Relaxed structures: I4/mcm Co2B(211) on R-3m KLaO2(10-14)

2 cells of Co2B(211) on 2 of KLaO2(10-14), with [11-3] along [1-210]; the film is strained by +3.9% and +1.9% in the plane and −3.2% along its normal. The learned potential PET-MAD placed the film on the substrate, for up to three pairs of terminations. DFT then relaxed up to 6 Å on each side of the interface, with the rest of the substrate held and the rest of the film rigid, and the same atoms of each slab alone.

The interface (24 B, 48 Co, 14 K, 14 La and 28 O atoms), relaxed in r2SCAN+rVV10:
128
Lattice="-7.4066 0 0 -3.7033 -7.5034 0 0 0 43.2" pbc="T T F"
K -7.402 -3.388 7.254
K -3.699 -3.388 7.254
O -5.557 -1.194 7.349
O -1.853 -1.194 7.349
La -7.407 -7.244 7.414
La -3.704 -7.244 7.414
O -9.259 -5.577 7.599
O -5.556 -5.577 7.599
O -7.404 -6.957 9.748
O -3.701 -6.957 9.748
La -9.261 -5.334 9.954
La -5.558 -5.334 9.954
K -5.553 -1.621 10.015
K -1.85 -1.621 10.015
O -7.408 -3.762 10.195
O -3.704 -3.762 10.195
O -9.258 -5.153 12.429
O -5.555 -5.153 12.429
K -7.407 -7.311 12.625
K -3.703 -7.311 12.625
La -7.407 -3.559 12.625
La -3.703 -3.559 12.625
O -5.555 -1.965 12.82
O -1.852 -1.965 12.82
O -7.407 -3.326 15.065
O -3.703 -3.326 15.065
K -9.258 -5.483 15.26
K -5.555 -5.483 15.26
La -5.555 -1.731 15.26
La -1.852 -1.731 15.26
O -7.407 -0.137 15.455
O -3.703 -0.137 15.455
O -5.555 -1.498 17.7
O -1.852 -1.498 17.7
La -7.407 -7.407 17.895
La -3.703 -7.407 17.895
K -7.407 -3.655 17.895
K -3.703 -3.655 17.895
O -9.258 -5.813 18.091
O -5.555 -5.813 18.091
O -7.409 -7.212 20.33
O -3.698 -7.214 20.332
La -9.256 -5.588 20.508
La -5.55 -5.575 20.538
K -5.557 -1.867 20.513
K -1.846 -1.878 20.609
O -7.397 -3.973 20.851
O -3.698 -3.964 20.856
O -9.251 -5.494 22.828
O -5.538 -5.41 22.855
K -3.707 -0.176 23.148
K -0.154 -0.147 23.214
La -3.617 -4.051 23.335
La -7.452 -4.027 23.324
O -1.806 -2.376 23.541
O -5.534 -2.46 23.994
B -5.329 -2.649 25.352
Co -1.782 -2.258 25.537
B -7.273 -6.523 25.792
Co -3.517 -6.073 25.986
Co -6.007 -4.894 26.025
Co -8.508 -4.905 26.098
Co -4.142 -1.083 26.108
Co -6.682 -1.03 26.153
Co -5.511 -7.446 26.349
B -8.984 -6.903 26.255
Co -3.596 -3.686 26.376
B -7.396 -3.167 26.433
B -1.741 -3.418 27.362
Co -5.538 -2.842 27.494
B -3.816 -7.272 27.576
Co -7.358 -6.609 27.763
Co -3.015 -1.742 27.946
Co -9.848 -5.462 27.976
Co -4.894 -5.436 27.969
Co -8.011 -1.769 27.952
Co -7.357 -4.278 28.272
Co -5.554 -0.514 28.261
B -5.53 -7.487 28.426
B -3.749 -3.707 28.456
B -5.533 -3.987 29.349
B -3.718 -0.304 29.414
Co -1.884 -3.477 29.522
Co -3.744 -7.217 29.575
Co -4.392 -2.274 29.841
Co -8.665 -6.062 29.896
Co -6.235 -6.019 29.872
Co -6.811 -2.323 29.861
Co -3.758 -4.895 30.176
Co -1.914 -1.157 30.171
B -7.47 -4.323 30.356
B -5.618 -0.571 30.356
B -9.368 -4.619 31.301
B -7.517 -0.867 31.301
Co -5.673 -4.055 31.455
Co -3.821 -0.303 31.455
Co -10.015 -6.639 31.763
Co -5.065 -6.646 31.783
Co -8.163 -2.888 31.763
Co -3.213 -2.894 31.783
Co -7.556 -5.478 32.091
Co -5.704 -1.726 32.091
B -3.86 -4.915 32.245
B -2.008 -1.163 32.245
B -5.758 -5.21 33.19
B -3.906 -1.459 33.19
Co -9.469 -4.647 33.344
Co -7.617 -0.895 33.344
Co -8.861 -7.237 33.673
Co -6.405 -7.231 33.652
Co -7.01 -3.486 33.673
Co -4.553 -3.479 33.652
Co -3.945 -6.07 33.981
Co -2.094 -2.318 33.981
B -7.656 -5.506 34.135
B -5.804 -1.755 34.135
B -9.554 -5.802 35.08
B -7.703 -2.05 35.08
Co -5.859 -5.239 35.234
Co -4.007 -1.487 35.234
Co -8.349 -4.071 35.542
Co -6.498 -0.319 35.542
Co -3.399 -4.077 35.562
Co -1.548 -0.326 35.562
Co -7.742 -6.662 35.87
Co -5.89 -2.91 35.87
B -4.046 -6.098 36.025
B -2.194 -2.346 36.025

The strained slab of I4/mcm Co2B(211) alone (24 B and 48 Co atoms), relaxed in r2SCAN+rVV10:
72
Lattice="-7.4066 0 0 -3.7033 -7.5034 0 0 0 24" pbc="T T F"
B -7.277 -6.541 6.904
B -5.426 -2.79 6.904
Co -3.526 -6.08 7.072
Co -1.675 -2.328 7.072
Co -6.009 -4.862 7.174
Co -4.157 -1.11 7.174
Co -8.502 -4.809 7.265
Co -6.651 -1.057 7.265
B -8.964 -6.881 7.412
B -7.113 -3.13 7.412
Co -5.511 -7.438 7.497
Co -3.66 -3.687 7.497
B -3.79 -7.26 8.702
B -1.938 -3.509 8.702
Co -7.361 -6.595 8.88
Co -5.509 -2.843 8.88
Co -9.862 -5.512 9.11
Co -4.911 -5.443 9.115
Co -8.011 -1.761 9.11
Co -3.059 -1.692 9.115
Co -7.395 -4.249 9.426
Co -5.543 -0.497 9.426
B -5.531 -7.464 9.585
B -3.68 -3.712 9.585
B -5.577 -4.033 10.579
B -3.726 -0.281 10.579
Co -3.748 -7.21 10.729
Co -1.896 -3.458 10.729
Co -6.248 -6.021 11.034
Co -4.397 -2.269 11.034
Co -8.678 -6.057 11.052
Co -6.827 -2.305 11.052
Co -3.771 -4.888 11.341
Co -1.919 -1.136 11.341
B -7.479 -4.315 11.528
B -5.627 -0.563 11.528
B -9.377 -4.611 12.472
B -7.526 -0.859 12.472
Co -5.681 -4.047 12.626
Co -3.83 -0.295 12.626
Co -10.024 -6.631 12.935
Co -8.172 -2.88 12.935
Co -5.074 -6.638 12.955
Co -3.222 -2.886 12.955
Co -7.564 -5.47 13.263
Co -5.713 -1.718 13.263
B -3.869 -4.906 13.417
B -2.017 -1.155 13.417
B -5.767 -5.202 14.362
B -3.915 -1.451 14.362
Co -9.478 -4.639 14.516
Co -7.626 -0.887 14.516
Co -8.87 -7.229 14.844
Co -6.413 -7.223 14.824
Co -7.019 -3.478 14.844
Co -4.562 -3.471 14.824
Co -3.954 -6.062 15.153
Co -2.103 -2.31 15.153
B -7.665 -5.498 15.307
B -5.813 -1.746 15.307
B -9.563 -5.794 16.251
B -7.712 -2.042 16.251
Co -5.867 -5.23 16.405
Co -4.016 -1.479 16.405
Co -8.358 -4.063 16.714
Co -3.408 -4.069 16.734
Co -6.506 -0.311 16.714
Co -1.556 -0.318 16.734
Co -7.75 -6.653 17.042
Co -5.899 -2.902 17.042
B -4.055 -6.09 17.196
B -2.203 -2.338 17.196
